Relaxed crystal structures

YCl2 (P63/mmc), relaxed in r2SCAN+D4:
{"group": "P6_3/mmc", "cell": {"a": 3.705, "c": 13.08}, "sites": [["Y", "2c", "1/3", "2/3", 0.25], ["Cl", "4f", "1/3", "2/3", 0.6184]]}

ScCl2 (P63/mmc), relaxed in r2SCAN+D4:
{"group": "P6_3/mmc", "cell": {"a": 3.485, "c": 12.793}, "sites": [["Sc", "2c", "1/3", "2/3", 0.25], ["Cl", "4f", "1/3", "2/3", 0.6228]]}

ZrF2 (P63/mmc), relaxed in r2SCAN+D4:
{"group": "P6_3/mmc", "cell": {"a": 3.08, "c": 10.125}, "sites": [["Zr", "2c", "1/3", "2/3", 0.25], ["F", "4f", "1/3", "2/3", 0.6145]]}

ScBr2 (P63/mmc), relaxed in r2SCAN+D4:
{"group": "P6_3/mmc", "cell": {"a": 3.658, "c": 13.668}, "sites": [["Sc", "2c", "1/3", "2/3", 0.25], ["Br", "4f", "1/3", "2/3", 0.6219]]}

TiCl2 (P63/mmc), relaxed in r2SCAN+D4:
{"group": "P6_3/mmc", "cell": {"a": 3.282, "c": 12.705}, "sites": [["Ti", "2c", "1/3", "2/3", 0.25], ["Cl", "4f", "1/3", "2/3", 0.6256]]}

LaBr2 (P63/mmc), relaxed in r2SCAN+D4:
{"group": "P6_3/mmc", "cell": {"a": 4.112, "c": 14.122}, "sites": [["La", "2c", "1/3", "2/3", 0.25], ["Br", "4f", "1/3", "2/3", 0.6137]]}

LuCl2 (P63/mmc), relaxed in r2SCAN+D4:
{"group": "P6_3/mmc", "cell": {"a": 3.587, "c": 13.096}, "sites": [["Lu", "2c", "1/3", "2/3", 0.25], ["Cl", "4f", "1/3", "2/3", 0.6201]]}

ErCl2 (P63/mmc), relaxed in r2SCAN+D4:
{"group": "P6_3/mmc", "cell": {"a": 3.64, "c": 13.088}, "sites": [["Er", "2c", "1/3", "2/3", 0.25], ["Cl", "4f", "1/3", "2/3", 0.6196]]}

ErCl2 (P63/mmc), relaxed in vdW-DF-cx:
{"group": "P6_3/mmc", "cell": {"a": 3.62, "c": 13.043}, "sites": [["Er", "2c", "1/3", "2/3", 0.25], ["Cl", "4f", "1/3", "2/3", 0.6187]]}

MoS2 (P63/mmc), relaxed in vdW-DF-cx:
{"group": "P6_3/mmc", "cell": {"a": 3.151, "c": 12.28}, "sites": [["Mo", "2c", "1/3", "2/3", 0.25], ["S", "4f", "1/3", "2/3", 0.6223]]}

ErCl2 (F-43m), relaxed in r2SCAN+D4:
{"group": "F-43m", "cell": {"a": 10.559}, "sites": [["Er", "16e", 0.3632, 0.3632, 0.3632], ["Cl", "16e", 0.1138, 0.1138, 0.1138], ["Cl", "16e", 0.6221, 0.6221, 0.6221]]}

ErCl2 (R3m), relaxed in r2SCAN+D4:
{"group": "R3m", "cell": {"a": 3.64, "c": 19.587}, "sites": [["Er", "3a", 0, 0, 0], ["Cl", "3a", 0, 0, 0.2462], ["Cl", "3a", 0, 0, 0.4204]]}
